Relaxed crystal structures

MnSO4 (I-4), relaxed in r2SCAN+U:
{"group": "I-4", "cell": {"a": 5.234, "c": 7.605}, "sites": [["S", "2a", 0, 0, 0], ["Mn", "2c", 0, 0.5, 0.25], ["O", "8g", 0.1292, 0.1933, 0.1103]]}

MnP2O5F2 (C2), relaxed in r2SCAN+U:
{"group": "C2", "cell": {"a": 6.933, "b": 9.096, "c": 5.047, "beta": 93.23}, "sites": [["Mn", "2b", 0, 0, 0.5], ["P", "4c", 0.1922, 0.272, 0.1237], ["O", "2a", 0, 0.3489, 0], ["O", "4c", 0.1464, 0.1316, 0.2554], ["F", "4c", 0.296, 0.2342, 0.8673], ["O", "4c", 0.3052, 0.3861, 0.2711]]}

MnP2O5F2 (C2), relaxed in r2SCAN+U:
{"group": "C2", "cell": {"a": 7.023, "b": 8.471, "c": 4.848, "beta": 105.81}, "sites": [["Mn", "2b", 0, 0, 0.5], ["P", "4c", 0.1908, 0.3248, 0.9417], ["O", "2a", 0, 0.406, 0], ["O", "4c", 0.1389, 0.1733, 0.7884], ["O", "4c", 0.3586, 0.3308, 0.2039], ["F", "4c", 0.2273, 0.4496, 0.7206]]}

MnH2P2O5 (C2), relaxed in r2SCAN+U:
{"group": "C2", "cell": {"a": 6.999, "b": 9.132, "c": 4.97, "beta": 97}, "sites": [["Mn", "2b", 0, 0, 0.5], ["P", "4c", 0.2002, 0.2599, 0.1164], ["O", "2a", 0, 0.3376, 0], ["O", "4c", 0.1625, 0.1372, 0.302], ["H", "4c", 0.2666, 0.2032, 0.8835], ["O", "4c", 0.3314, 0.3798, 0.2279]]}
